Relaxed point defects in Ta2Nb3C4 (C2/m)

Each is one defect in a periodic cell, named by the atoms that it adds and removes. Nearby atoms may have rearranged, and its site needn't be the most stable one. Unless it was free, the lattice is the bulk crystal's, which may come from another functional.

Zn in place of one C atom (C31Nb24Ta16Zn), relaxed in r2SCAN:
72
Lattice="3.8623 -6.3279 -6.6836 -3.8623 -6.3279 6.6836 -2.698 0 -13.3721" pbc="T T T"
Nb 0.214 -6.326 -14.68
C -1.245 -7.905 -14.025
C -1.245 -4.747 -14.024
Nb -2.69 -6.326 -13.36
C 1.074 -6.326 -12.695
Nb -0.374 -7.892 -12.061
Nb -0.374 -4.76 -12.061
C -1.851 -9.463 -11.31
C -1.806 -6.326 -11.32
C -1.851 -3.189 -11.31
Ta -3.139 -7.896 -10.753
Ta 2.09 -6.326 -10.754
Ta -3.139 -4.756 -10.753
Ta -3.171 -11.082 -10.74
Ta -3.171 -1.57 -10.74
Ta -0.925 -9.507 -9.318
Ta -0.932 -6.326 -9.294
Ta -0.925 -3.145 -9.318
C -2.24 -11.078 -8.734
C -2.244 -7.91 -8.731
C 2.965 -6.326 -8.737
C -2.244 -4.742 -8.731
C -2.24 -1.574 -8.735
Nb -3.773 -6.326 -8.213
Nb -3.657 -9.478 -7.977
Nb 1.554 -7.909 -7.995
Nb 1.554 -4.743 -7.996
Nb -3.657 -3.174 -7.977
C 0.119 -9.515 -7.368
C 0.116 -6.326 -7.369
C 0.119 -3.137 -7.368
C -5.13 -7.924 -7.35
C -5.13 -4.728 -7.35
Nb -1.352 -11.079 -6.682
Nb -1.227 -8.001 -6.74
Nb -6.534 -6.326 -6.687
Nb -1.227 -4.651 -6.74
Nb -1.352 -1.573 -6.682
C -2.787 -9.501 -6.016
C 2.421 -7.909 -6.022
Zn -2.833 -6.326 -5.978
C 2.421 -4.743 -6.022
C -2.787 -3.151 -6.016
Nb 0.984 -9.51 -5.361
Nb 0.97 -6.326 -5.393
Nb 0.984 -3.142 -5.361
Nb -4.351 -8.065 -5.333
Nb -4.351 -4.587 -5.333
C -0.461 -11.068 -4.64
C -0.418 -7.914 -4.631
C -5.672 -6.326 -4.645
C -0.418 -4.738 -4.631
C -0.461 -1.584 -4.64
Ta -1.771 -9.466 -4.07
Ta -1.771 -3.186 -4.071
Ta -1.642 -6.326 -3.902
Ta 0.418 -11.068 -2.625
Ta 0.487 -7.937 -2.606
Ta -4.767 -6.326 -2.643
Ta 0.487 -4.715 -2.606
Ta 0.418 -1.585 -2.625
C -0.885 -9.485 -2.047
C -0.821 -6.326 -1.998
C -0.886 -3.167 -2.047
Nb -2.309 -7.903 -1.313
Nb -2.309 -4.749 -1.313
C -3.761 -6.326 -0.673
Nb -0.025 -9.476 -0.007
Nb -0.025 -3.176 -0.008
C -1.441 -7.894 0.668
C -1.441 -4.758 0.668
Nb -2.896 -6.326 1.297

Ru in place of one Ta atom (C32Nb24RuTa15), relaxed in r2SCAN:
72
Lattice="3.8623 -6.3279 -6.6836 -3.8623 -6.3279 6.6836 -2.698 0 -13.3721" pbc="T T T"
Nb 0.232 -6.326 -14.7
C -1.247 -7.905 -14.05
C -1.247 -4.747 -14.05
C 1.087 -6.326 -12.712
Nb -0.38 -7.904 -12.079
Nb -0.38 -4.748 -12.079
C -1.788 -9.501 -11.317
C -1.795 -6.326 -11.323
C -1.788 -3.151 -11.317
Ta -3.12 -7.91 -10.756
Ta 2.097 -6.326 -10.757
Ta -3.12 -4.742 -10.756
Ta -3.093 -11.103 -10.733
Ta -3.092 -1.549 -10.733
Ta -0.933 -9.5 -9.302
Ta -0.924 -6.326 -9.304
Ta -0.933 -3.152 -9.302
C -2.269 -11.032 -8.723
C -2.247 -7.905 -8.733
C 2.969 -6.326 -8.719
C -2.247 -4.747 -8.733
C -2.269 -1.62 -8.723
Nb -3.682 -9.456 -7.97
Nb 1.541 -7.911 -8
Nb -3.651 -6.326 -7.983
Nb 1.541 -4.741 -8
Nb -3.682 -3.196 -7.97
C 0.098 -9.502 -7.356
C 0.1 -6.326 -7.353
C 0.098 -3.15 -7.356
C -5.11 -7.911 -7.347
C -5.11 -4.741 -7.347
Nb -1.334 -11.086 -6.71
Nb -1.333 -7.913 -6.694
Nb -1.333 -4.739 -6.694
Nb -1.334 -1.566 -6.71
C -2.783 -9.494 -6.016
C 2.428 -7.902 -6.012
C -2.789 -6.326 -6
C 2.428 -4.75 -6.012
C -2.783 -3.158 -6.016
Nb 0.976 -9.493 -5.37
Nb -4.24 -7.904 -5.362
Nb 0.988 -6.326 -5.377
Nb -4.24 -4.748 -5.362
Nb 0.976 -3.159 -5.37
C -0.449 -11.074 -4.654
C -0.449 -1.578 -4.654
C -0.442 -7.903 -4.641
C -5.614 -6.326 -4.636
C -0.442 -4.749 -4.641
Ta -1.772 -9.484 -4.07
Ta -1.76 -6.326 -4.073
Ta -1.772 -3.168 -4.07
Ta 0.431 -11.07 -2.617
Ta 0.426 -7.908 -2.607
Ru -4.86 -6.326 -2.605
Ta 0.426 -4.744 -2.607
Ta 0.431 -1.582 -2.617
C -0.913 -6.326 -2.051
C -0.892 -9.489 -2.046
C -0.893 -3.163 -2.046
Nb -2.335 -7.899 -1.315
Nb -2.336 -4.753 -1.316
C -3.758 -6.326 -0.679
Nb -0.013 -9.497 0.02
Nb -0.012 -6.326 0.006
Nb -0.013 -3.155 0.02
C -1.443 -7.909 0.656
C -1.443 -4.743 0.656
Nb -2.871 -6.326 1.343
Nb -3.858 -6.326 6.653

Ru in place of one Nb atom (C32Nb23RuTa16), relaxed in r2SCAN:
72
Lattice="3.8623 -6.3279 -6.6836 -3.8623 -6.3279 6.6836 -2.698 0 -13.3721" pbc="T T T"
Ru 0.114 -6.328 -14.92
C -1.213 -7.876 -14.055
C -1.213 -4.78 -14.055
Nb -2.677 -6.328 -13.374
C 1.057 -6.328 -12.747
Nb -0.342 -7.884 -12.032
Nb -0.342 -4.772 -12.032
C -1.817 -9.495 -11.32
C -1.803 -6.328 -11.326
C -1.817 -3.161 -11.32
Ta -3.122 -7.91 -10.757
Ta -3.122 -4.746 -10.757
Ta -3.154 -11.097 -10.733
Ta 2.117 -6.328 -10.716
Ta -3.154 -1.559 -10.733
Ta -0.935 -9.485 -9.301
Ta -0.916 -6.328 -9.309
Ta -0.935 -3.171 -9.301
C -2.262 -11.076 -8.728
C -2.251 -7.912 -8.733
C 2.98 -6.328 -8.728
C -2.251 -4.744 -8.733
C -2.262 -1.58 -8.728
Nb -3.683 -9.502 -7.966
Nb 1.547 -7.912 -8.001
Nb -3.67 -6.328 -7.988
Nb 1.547 -4.744 -8.001
Nb -3.683 -3.154 -7.966
C 0.086 -9.497 -7.364
C 0.089 -6.328 -7.361
C 0.086 -3.159 -7.364
C -5.116 -7.925 -7.345
C -5.116 -4.731 -7.345
Nb -1.349 -7.914 -6.691
Nb -6.549 -6.328 -6.701
Nb -1.349 -4.742 -6.691
Nb -1.37 -11.089 -6.646
Nb -1.37 -1.567 -6.646
C -2.794 -9.493 -6.003
C 2.424 -7.913 -6.028
C -2.793 -6.328 -6.007
C 2.424 -4.743 -6.028
C -2.794 -3.163 -6.003
Nb 0.962 -9.495 -5.382
Nb -4.253 -7.917 -5.37
Nb 0.973 -6.328 -5.398
Nb -4.253 -4.739 -5.37
Nb 0.962 -3.161 -5.382
C -0.445 -11.072 -4.632
C -0.447 -7.91 -4.644
C -5.677 -6.328 -4.628
C -0.447 -4.746 -4.644
C -0.445 -1.584 -4.632
Ta -1.773 -9.491 -4.063
Ta -1.766 -6.328 -4.071
Ta -1.773 -3.165 -4.063
Ta 0.436 -11.061 -2.619
Ta 0.465 -7.887 -2.622
Ta -4.844 -6.328 -2.579
Ta 0.465 -4.769 -2.622
Ta 0.436 -1.595 -2.619
C -0.879 -9.481 -2.043
C -0.886 -6.328 -2.044
C -0.879 -3.175 -2.043
Nb -2.303 -7.917 -1.322
Nb -2.303 -4.739 -1.322
C -3.778 -6.328 -0.673
Nb -0.016 -9.502 0.026
Nb -0.016 -3.154 0.026
C -1.437 -7.907 0.66
C -1.437 -4.749 0.66
Nb -2.881 -6.328 1.287

Ru in place of one C atom (C31Nb24RuTa16), relaxed in r2SCAN:
72
Lattice="3.8623 -6.3279 -6.6836 -3.8623 -6.3279 6.6836 -2.698 0 -13.3721" pbc="T T T"
Nb 0.231 -6.328 -14.702
C -1.244 -7.882 -14.025
C -1.244 -4.774 -14.025
Nb -2.705 -6.328 -13.357
C 1.099 -6.328 -12.718
Nb -0.389 -7.822 -12.058
Nb -0.389 -4.834 -12.058
C -1.907 -9.384 -11.302
C -1.833 -6.328 -11.297
C -1.907 -3.272 -11.302
Ta -3.138 -11.086 -10.764
Ta 2.097 -6.328 -10.763
Ta -3.138 -1.569 -10.764
Ta -3.185 -7.873 -10.733
Ta -3.185 -4.783 -10.733
Ta -0.932 -9.468 -9.317
Ta -0.945 -6.328 -9.28
Ta -0.932 -3.187 -9.317
C -2.208 -11.084 -8.761
C -2.208 -1.572 -8.761
C -2.27 -7.9 -8.709
C 2.972 -6.328 -8.744
C -2.27 -4.756 -8.709
Nb -3.741 -6.328 -8.17
Nb -3.662 -9.504 -8.003
Nb 1.551 -7.904 -8.002
Nb 1.551 -4.752 -8.002
Nb -3.662 -3.152 -8.003
C 0.098 -9.485 -7.374
C -5.137 -7.965 -7.369
C 0.098 -6.328 -7.358
C -5.137 -4.691 -7.369
C 0.098 -3.171 -7.374
Nb -1.343 -11.084 -6.707
Nb -1.281 -7.946 -6.713
Nb -6.498 -6.328 -6.704
Nb -1.281 -4.71 -6.713
Nb -1.343 -1.572 -6.707
C -2.773 -9.552 -6.032
C 2.435 -7.914 -6.033
C 2.435 -4.742 -6.033
C -2.773 -3.104 -6.032
Ru -3.202 -6.328 -5.556
Nb 0.974 -9.513 -5.387
Nb -4.34 -8.276 -5.367
Nb 1.003 -6.328 -5.404
Nb -4.34 -4.38 -5.367
Nb 0.974 -3.143 -5.387
C -0.459 -11.075 -4.653
C -5.592 -6.328 -4.682
C -0.459 -1.581 -4.653
C -0.382 -7.93 -4.633
C -0.382 -4.726 -4.633
Ta -1.761 -9.477 -4.08
Ta -1.761 -3.179 -4.08
Ta -1.534 -6.328 -3.911
Ta -4.729 -6.328 -2.695
Ta 0.419 -11.066 -2.632
Ta 0.509 -7.95 -2.606
Ta 0.509 -4.706 -2.606
Ta 0.419 -1.59 -2.632
C -0.895 -9.49 -2.058
C -0.895 -3.166 -2.058
C -0.79 -6.328 -1.965
Nb -2.302 -7.911 -1.32
Nb -2.302 -4.745 -1.32
C -3.745 -6.328 -0.704
Nb -0.059 -9.455 -0.015
Nb -0.059 -3.201 -0.015
C -1.456 -7.89 0.668
C -1.456 -4.766 0.668
Nb -2.904 -6.328 1.271

Au in place of one Ta atom (AuC32Nb24Ta15), relaxed in r2SCAN:
72
Lattice="3.8623 -6.3279 -6.6836 -3.8623 -6.3279 6.6836 -2.698 0 -13.3721" pbc="T T T"
Nb 0.233 -6.331 -14.7
C -1.259 -7.915 -14.04
C -1.257 -4.74 -14.039
Nb -2.669 -6.328 -13.371
Nb -2.705 -3.151 -13.358
C 1.072 -6.329 -12.707
Nb -0.386 -7.916 -12.07
Nb -0.385 -4.741 -12.071
C -1.808 -9.512 -11.31
C -1.797 -6.329 -11.316
C -1.804 -3.145 -11.308
Ta -3.124 -7.913 -10.752
Ta 2.076 -6.327 -10.752
Ta -3.123 -4.744 -10.752
Ta -3.13 -11.106 -10.73
Ta -3.134 -1.558 -10.727
Ta -0.966 -9.535 -9.282
Ta -0.935 -6.33 -9.299
Ta -0.972 -3.116 -9.28
C -2.313 -11.041 -8.699
C -2.244 -7.91 -8.73
C 2.945 -6.329 -8.738
C -2.24 -4.743 -8.731
C -2.309 -1.617 -8.702
Nb -3.699 -9.444 -7.962
Nb 1.537 -7.919 -8.001
Nb -3.666 -6.328 -7.998
Nb 1.537 -4.738 -8
Nb -3.705 -3.211 -7.966
C 0.086 -9.515 -7.356
C 0.09 -6.328 -7.367
C -5.146 -4.761 -7.354
C 0.088 -3.14 -7.36
C -5.141 -7.894 -7.346
Nb -1.358 -11.093 -6.688
Nb -1.346 -7.92 -6.693
Nb 3.831 -6.326 -6.721
Nb -1.347 -4.737 -6.692
Nb -1.361 -1.57 -6.69
C -2.802 -9.483 -6.01
C 2.411 -7.909 -6.013
C -2.785 -6.329 -6.019
C 2.412 -4.747 -6.013
C -2.803 -3.173 -6.013
Nb 0.959 -9.492 -5.373
Nb -4.277 -7.895 -5.394
Nb 0.976 -6.328 -5.397
Nb -4.273 -4.75 -5.407
Nb 0.961 -3.167 -5.376
C -5.708 -6.335 -4.677
C -0.45 -11.081 -4.64
C -0.435 -7.928 -4.646
C -0.438 -4.732 -4.644
C -0.45 -1.578 -4.637
Ta -1.778 -9.503 -4.078
Ta -1.69 -6.331 -4.109
Ta -1.773 -3.149 -4.08
Au -4.104 -6.171 -2.937
Ta 0.412 -11.074 -2.613
Ta 0.424 -7.926 -2.605
Ta 0.425 -4.732 -2.604
Ta 0.417 -1.581 -2.611
C -0.908 -9.491 -2.045
C -0.887 -6.328 -2.044
C -0.903 -3.163 -2.043
Nb -2.309 -7.89 -1.257
Nb -2.297 -4.753 -1.25
C -3.753 -6.334 -0.574
Nb -0.013 -9.502 0.011
C -1.438 -7.907 0.684
C -1.433 -4.748 0.692
Nb -2.871 -6.33 1.389

Au in place of one Nb atom (AuC32Nb23Ta16), relaxed in r2SCAN:
72
Lattice="3.8623 -6.3279 -6.6836 -3.8623 -6.3279 6.6836 -2.698 0 -13.3721" pbc="T T T"
Au -0.223 -6.326 -15.586
C -1.279 -7.949 -14.028
C -1.28 -4.703 -14.028
Nb -2.68 -6.326 -13.371
Nb -2.702 -9.508 -13.346
Nb -2.703 -3.144 -13.346
C 1.116 -6.326 -12.652
Nb -0.355 -7.879 -12.099
Nb -0.355 -4.773 -12.099
C -1.752 -9.453 -11.333
C -1.777 -6.326 -11.323
C -1.752 -3.199 -11.333
Ta -3.048 -11.021 -10.775
Ta -3.102 -7.902 -10.754
Ta -3.103 -4.75 -10.754
Ta -3.048 -1.631 -10.775
Ta 2.11 -6.326 -10.698
Ta -0.853 -9.434 -9.311
Ta -0.888 -6.326 -9.291
Ta -0.853 -3.218 -9.311
C -2.176 -11.003 -8.728
C -2.218 -7.903 -8.732
C 2.985 -6.326 -8.695
C -2.218 -4.749 -8.732
C -2.176 -1.649 -8.728
Nb -3.64 -9.481 -7.991
Nb 1.568 -7.901 -7.954
Nb -3.64 -6.326 -8
Nb 1.568 -4.751 -7.953
Nb -3.64 -3.172 -7.991
C 0.094 -9.484 -7.336
C -5.107 -7.912 -7.348
C 0.092 -6.326 -7.317
C -5.107 -4.74 -7.348
C 0.094 -3.168 -7.336
Nb -1.375 -11.1 -6.662
Nb -1.343 -7.915 -6.674
Nb -6.532 -6.326 -6.676
Nb -1.343 -4.737 -6.674
Nb -1.375 -1.551 -6.662
C -2.781 -9.499 -6.016
C 2.423 -7.897 -5.97
C -2.778 -6.326 -6.016
C 2.423 -4.755 -5.97
C -2.781 -3.153 -6.016
Nb 0.953 -9.493 -5.356
Nb -4.226 -7.909 -5.39
Nb 0.954 -6.326 -5.364
Nb -4.226 -4.743 -5.39
Nb 0.953 -3.158 -5.356
C -0.451 -11.078 -4.616
C -0.464 -7.914 -4.622
C -5.635 -6.326 -4.624
C -0.464 -4.738 -4.622
C -0.451 -1.574 -4.616
Ta -1.795 -9.506 -4.059
Ta -1.787 -6.326 -4.053
Ta -1.795 -3.146 -4.059
Ta 0.434 -11.07 -2.598
Ta 0.355 -7.956 -2.583
Ta -4.818 -6.326 -2.572
Ta 0.355 -4.696 -2.583
Ta 0.434 -1.582 -2.598
C -0.926 -9.521 -2.02
C -0.919 -6.326 -2.029
C -0.926 -3.131 -2.02
Nb -2.321 -7.918 -1.279
Nb -2.321 -4.734 -1.279
C -3.775 -6.326 -0.648
C -1.439 -7.912 0.689
C -1.439 -4.74 0.689
Nb -2.882 -6.326 1.328

Au in place of one C atom (AuC31Nb24Ta16), relaxed in r2SCAN:
72
Lattice="3.8623 -6.3279 -6.6836 -3.8623 -6.3279 6.6836 -2.698 0 -13.3721" pbc="T T T"
Nb 0.22 -6.326 -14.677
C -1.241 -7.904 -14.019
C -1.241 -4.748 -14.019
Nb -2.684 -6.326 -13.357
C 1.078 -6.326 -12.691
Nb -0.375 -7.88 -12.06
Nb -0.375 -4.772 -12.059
C -1.887 -9.438 -11.305
C -1.805 -6.326 -11.317
C -1.887 -3.214 -11.305
Ta 2.09 -6.326 -10.753
Ta -3.192 -11.086 -10.736
Ta -3.151 -7.887 -10.748
Ta -3.151 -4.765 -10.748
Ta -3.192 -1.566 -10.735
Ta -0.93 -9.512 -9.33
Ta -0.933 -6.326 -9.296
Ta -0.93 -3.14 -9.33
C -2.242 -11.078 -8.734
C -2.248 -7.906 -8.725
C 2.962 -6.326 -8.736
C -2.249 -4.746 -8.725
C -2.242 -1.575 -8.734
Nb -3.832 -6.326 -8.341
Nb -3.658 -9.472 -7.968
Nb 1.561 -7.914 -7.999
Nb 1.561 -4.738 -7.999
Nb -3.658 -3.18 -7.968
C 0.144 -9.542 -7.384
C 0.112 -6.326 -7.375
C 0.144 -3.11 -7.384
C -5.131 -7.928 -7.342
C -5.131 -4.724 -7.342
Nb -1.169 -8.051 -6.784
Nb -1.169 -4.601 -6.785
Nb -1.349 -11.084 -6.682
Nb -6.525 -6.326 -6.684
Nb -1.349 -1.568 -6.681
C -2.788 -9.497 -6.01
C 2.422 -7.912 -6.026
Au -2.855 -6.326 -5.972
C 2.422 -4.74 -6.026
C -2.788 -3.155 -6.01
Nb 0.989 -9.517 -5.358
Nb 0.967 -6.326 -5.398
Nb 0.989 -3.135 -5.358
Nb -4.391 -8.138 -5.293
Nb -4.391 -4.514 -5.293
C -0.461 -11.07 -4.642
C -0.417 -7.907 -4.636
C -5.667 -6.326 -4.646
C -0.417 -4.745 -4.636
C -0.461 -1.582 -4.642
Ta -1.766 -9.458 -4.075
Ta -1.766 -3.194 -4.075
Ta -1.59 -6.326 -3.829
Ta -4.77 -6.326 -2.65
Ta 0.408 -11.063 -2.63
Ta 0.512 -7.951 -2.602
Ta 0.512 -4.701 -2.602
Ta 0.408 -1.589 -2.63
C -0.885 -9.481 -2.045
C -0.784 -6.326 -1.962
C -0.884 -3.171 -2.045
Nb -2.31 -7.902 -1.314
Nb -2.31 -4.75 -1.314
C -3.759 -6.326 -0.671
Nb -0.036 -9.467 -0.006
Nb -0.036 -3.185 -0.006
C -1.444 -7.885 0.67
C -1.444 -4.767 0.67
Nb -2.895 -6.326 1.297

Re in place of one Ta atom (C32Nb24ReTa15), relaxed in r2SCAN:
72
Lattice="3.8623 -6.3279 -6.6836 -3.8623 -6.3279 6.6836 -2.698 0 -13.3721" pbc="T T T"
Nb 0.221 -6.326 -14.694
C -1.25 -7.904 -14.044
C -1.25 -4.747 -14.044
C 1.079 -6.326 -12.706
Nb -0.382 -7.903 -12.074
Nb -0.382 -4.749 -12.074
C -1.796 -9.496 -11.32
C -1.798 -6.326 -11.323
C -1.796 -3.156 -11.32
Ta -3.122 -7.909 -10.755
Ta 2.1 -6.326 -10.753
Ta -3.122 -4.742 -10.755
Ta -3.104 -11.095 -10.742
Ta -3.104 -1.556 -10.742
Ta -0.919 -9.498 -9.305
Ta -0.921 -6.326 -9.304
Ta -0.919 -3.154 -9.305
C -2.253 -11.047 -8.726
C -2.245 -7.908 -8.734
C 2.975 -6.326 -8.716
C -2.244 -4.744 -8.734
C -2.253 -1.605 -8.726
Nb -3.666 -9.477 -7.985
Nb 1.547 -7.907 -7.993
Nb -3.655 -6.326 -7.983
Nb 1.547 -4.745 -7.993
Nb -3.665 -3.175 -7.985
C 0.094 -9.497 -7.355
C 0.099 -6.326 -7.35
C 0.094 -3.155 -7.355
C -5.105 -7.914 -7.346
C -5.105 -4.738 -7.346
Nb -1.344 -11.078 -6.7
Nb -1.336 -7.91 -6.689
Nb -6.546 -6.326 -6.694
Nb -1.336 -4.742 -6.689
Nb -1.344 -1.574 -6.7
C -2.784 -9.492 -6.015
C 2.426 -7.904 -6.012
C -2.791 -6.326 -6.003
C 2.426 -4.748 -6.012
C -2.784 -3.159 -6.015
Nb 0.975 -9.494 -5.372
Nb -4.234 -7.909 -5.355
Nb 0.979 -6.326 -5.374
Nb -4.234 -4.743 -5.355
Nb 0.975 -3.158 -5.372
C -0.447 -11.073 -4.648
C -0.446 -7.903 -4.637
C -5.616 -6.326 -4.619
C -0.446 -4.749 -4.638
C -0.447 -1.579 -4.648
Ta -1.773 -9.484 -4.066
Ta -1.779 -6.326 -4.063
Ta -1.773 -3.168 -4.066
Ta 0.435 -11.068 -2.615
Ta 0.433 -7.905 -2.61
Re -4.86 -6.326 -2.581
Ta 0.432 -4.747 -2.61
Ta 0.435 -1.584 -2.615
C -0.891 -9.489 -2.046
C -0.906 -6.326 -2.048
C -0.891 -3.163 -2.046
Nb -2.331 -7.909 -1.334
Nb -2.331 -4.743 -1.334
C -3.774 -6.326 -0.707
Nb -0.007 -9.497 0.012
Nb -0.018 -6.326 0.009
Nb -0.007 -3.155 0.012
C -1.444 -7.909 0.655
C -1.444 -4.743 0.655
Nb -2.894 -6.326 1.288

Re in place of one Nb atom (C32Nb23ReTa16), relaxed in r2SCAN:
72
Lattice="3.8623 -6.3279 -6.6836 -3.8623 -6.3279 6.6836 -2.698 0 -13.3721" pbc="T T T"
Re 0.244 -6.328 -14.702
C -1.228 -7.878 -14.057
C -1.228 -4.778 -14.057
C 1.07 -6.328 -12.699
Nb -0.38 -7.891 -12.087
Nb -0.38 -4.764 -12.087
C -1.808 -9.497 -11.32
C -1.802 -6.328 -11.327
C -1.808 -3.159 -11.32
Ta -3.124 -7.915 -10.756
Ta -3.124 -4.741 -10.756
Ta -3.154 -11.097 -10.733
Ta 2.098 -6.328 -10.748
Ta -3.154 -1.559 -10.733
Ta -0.946 -9.506 -9.296
Ta -0.928 -6.328 -9.306
Ta -0.946 -3.15 -9.296
C -2.265 -11.085 -8.724
C -2.252 -7.911 -8.734
C 2.97 -6.328 -8.733
C -2.252 -4.745 -8.734
C -2.265 -1.571 -8.724
Nb -3.676 -9.486 -7.984
Nb 1.545 -7.908 -8.005
Nb -3.667 -6.328 -7.987
Nb 1.545 -4.748 -8.005
Nb -3.676 -3.17 -7.984
C 0.089 -9.499 -7.355
C -5.118 -7.918 -7.352
C 0.093 -6.328 -7.361
C -5.118 -4.738 -7.352
C 0.089 -3.157 -7.355
Nb -1.364 -11.077 -6.676
Nb -1.347 -7.912 -6.689
Nb -6.551 -6.328 -6.694
Nb -1.347 -4.744 -6.689
Nb -1.364 -1.579 -6.676
C -2.797 -9.495 -6.011
C 2.427 -7.912 -6.027
C -2.794 -6.328 -6.011
C 2.427 -4.744 -6.027
C -2.797 -3.161 -6.011
Nb 0.975 -9.491 -5.377
Nb -4.252 -7.914 -5.373
Nb 0.973 -6.328 -5.388
Nb -4.252 -4.741 -5.373
Nb 0.975 -3.165 -5.377
C -0.452 -11.07 -4.64
C -0.445 -7.906 -4.642
C -5.67 -6.328 -4.634
C -0.445 -4.75 -4.642
C -0.452 -1.586 -4.64
Ta -1.767 -9.485 -4.067
Ta -1.765 -6.328 -4.069
Ta -1.767 -3.171 -4.067
Ta 0.433 -11.066 -2.62
Ta 0.468 -7.89 -2.613
Ta -4.815 -6.328 -2.6
Ta 0.468 -4.766 -2.613
Ta 0.433 -1.59 -2.62
C -0.883 -9.483 -2.048
C -0.887 -6.328 -2.042
C -0.883 -3.172 -2.048
Nb -2.309 -7.914 -1.323
Nb -2.309 -4.742 -1.323
C -3.776 -6.328 -0.674
Nb -0.013 -9.498 0.011
Nb -0.023 -6.328 0.017
Nb -0.013 -3.158 0.011
C -1.442 -7.911 0.661
C -1.442 -4.745 0.661
Nb -2.89 -6.328 1.294

Re in place of one C atom (C31Nb24ReTa16), relaxed in r2SCAN:
72
Lattice="3.8623 -6.3279 -6.6836 -3.8623 -6.3279 6.6836 -2.698 0 -13.3721" pbc="T T T"
Nb 0.214 -6.328 -14.702
C -1.242 -7.907 -14.041
C -1.242 -4.748 -14.041
Nb -2.67 -9.507 -13.402
Nb -2.67 -3.149 -13.402
C 1.101 -6.328 -12.724
Nb -0.367 -7.832 -12.065
Nb -0.367 -4.824 -12.065
C -1.83 -6.328 -11.365
C -1.872 -9.42 -11.299
C -1.872 -3.236 -11.299
Ta -3.125 -11.09 -10.757
Ta -3.152 -7.906 -10.818
Ta -3.152 -4.75 -10.818
Ta -3.125 -1.566 -10.757
Ta 2.099 -6.328 -10.748
Ta -0.905 -6.328 -9.309
Ta -0.941 -9.45 -9.244
Ta -0.941 -3.206 -9.244
C -2.273 -7.882 -8.763
C -2.273 -4.774 -8.763
C -2.233 -11.061 -8.709
C 2.961 -6.328 -8.73
C -2.233 -1.595 -8.709
Nb -3.786 -6.328 -8.567
Nb -3.683 -9.491 -7.993
Nb 1.564 -7.898 -7.969
Nb 1.564 -4.757 -7.969
Nb -3.683 -3.165 -7.993
C 0.08 -6.328 -7.367
C 0.091 -9.474 -7.341
C -5.033 -7.87 -7.269
C -5.033 -4.785 -7.269
C 0.091 -3.181 -7.341
Nb -1.334 -11.078 -6.669
Nb -1.374 -7.91 -6.67
Nb -6.52 -6.328 -6.691
Nb -1.374 -4.746 -6.67
Nb -1.334 -1.578 -6.669
Re -3.688 -6.328 -6.186
C -2.757 -9.571 -6.01
C 2.435 -7.905 -6.006
C 2.435 -4.751 -6.006
C -2.757 -3.085 -6.01
Nb 0.981 -9.489 -5.394
Nb 0.95 -6.328 -5.399
Nb 0.981 -3.167 -5.394
Nb -4.114 -8.301 -4.959
Nb -4.114 -4.355 -4.959
C -5.514 -6.328 -4.665
C -0.4 -11.103 -4.646
C -0.442 -7.916 -4.643
C -0.442 -4.74 -4.643
C -0.4 -1.553 -4.646
Ta -1.721 -9.526 -4.04
Ta -1.753 -6.328 -4.044
Ta -1.721 -3.13 -4.04
Ta 0.422 -11.073 -2.626
Ta 0.467 -7.926 -2.635
Ta -4.782 -6.328 -2.621
Ta 0.467 -4.73 -2.635
Ta 0.422 -1.583 -2.626
C -0.88 -6.328 -2.08
C -0.89 -9.491 -2.028
C -0.89 -3.164 -2.028
Nb -2.31 -7.912 -1.342
Nb -2.31 -4.744 -1.342
C -3.741 -6.328 -0.688
Nb 0.007 -6.328 -0.048
C -1.433 -7.916 0.621
C -1.433 -4.74 0.621
Nb -2.886 -6.328 1.288

Fe in place of one Ta atom (C32FeNb24Ta15, net moment 2.8 μB), relaxed in r2SCAN:
72
Lattice="3.8623 -6.3279 -6.6836 -3.8623 -6.3279 6.6836 -2.698 0 -13.3721" pbc="T T T"
Nb 0.217 -6.328 -14.689
C -1.254 -7.91 -14.043
C -1.254 -4.746 -14.043
C 1.078 -6.328 -12.708
Nb -0.384 -7.909 -12.07
Nb -0.384 -4.747 -12.07
C -1.798 -9.501 -11.319
C -1.804 -6.328 -11.325
C -1.798 -3.155 -11.319
Ta -3.13 -7.91 -10.758
Ta 2.088 -6.328 -10.756
Ta -3.13 -4.746 -10.758
Ta -3.111 -11.095 -10.74
Ta -3.111 -1.561 -10.74
Ta -0.943 -9.504 -9.296
Ta -0.927 -6.328 -9.303
Ta -0.943 -3.151 -9.296
C -2.239 -11.071 -8.732
C -2.246 -7.909 -8.736
C 2.967 -6.328 -8.732
C -2.246 -4.746 -8.736
C -2.239 -1.585 -8.732
Nb -3.678 -9.479 -7.978
Nb 1.55 -7.911 -7.996
Nb -3.657 -6.328 -7.986
Nb 1.55 -4.745 -7.996
Nb -3.678 -3.177 -7.978
C 0.094 -9.501 -7.364
C 0.095 -6.328 -7.361
C 0.094 -3.155 -7.364
C -5.117 -7.908 -7.348
C -5.117 -4.748 -7.348
Nb -1.34 -11.087 -6.704
Nb -1.346 -7.914 -6.691
Nb 3.854 -6.328 -6.703
Nb -1.346 -4.742 -6.691
Nb -1.34 -1.569 -6.704
C -2.791 -9.492 -6.016
C 2.425 -7.908 -6.012
C -2.789 -6.328 -6
C 2.425 -4.748 -6.012
C -2.791 -3.164 -6.016
Nb 0.966 -9.491 -5.381
Nb -4.256 -7.898 -5.376
Nb 0.975 -6.328 -5.385
Nb -4.256 -4.758 -5.376
Nb 0.966 -3.165 -5.381
C -0.449 -11.078 -4.645
C -0.445 -7.91 -4.643
C -5.628 -6.328 -4.605
C -0.445 -4.746 -4.643
C -0.449 -1.578 -4.645
Ta -1.775 -9.491 -4.076
Ta -1.742 -6.328 -4.084
Ta -1.775 -3.165 -4.076
Ta 0.432 -11.076 -2.62
Ta 0.428 -7.914 -2.612
Fe -4.879 -6.328 -2.579
Ta 0.428 -4.742 -2.612
Ta 0.432 -1.58 -2.62
C -0.905 -6.328 -2.055
C -0.895 -9.493 -2.049
C -0.895 -3.163 -2.049
Nb -2.326 -7.893 -1.302
Nb -2.326 -4.763 -1.302
C -3.778 -6.328 -0.712
Nb -0.004 -9.495 0.008
Nb 0.004 -6.328 -0.009
Nb -0.004 -3.161 0.008
C -1.445 -7.909 0.659
C -1.445 -4.747 0.659
Nb -2.885 -6.328 1.335
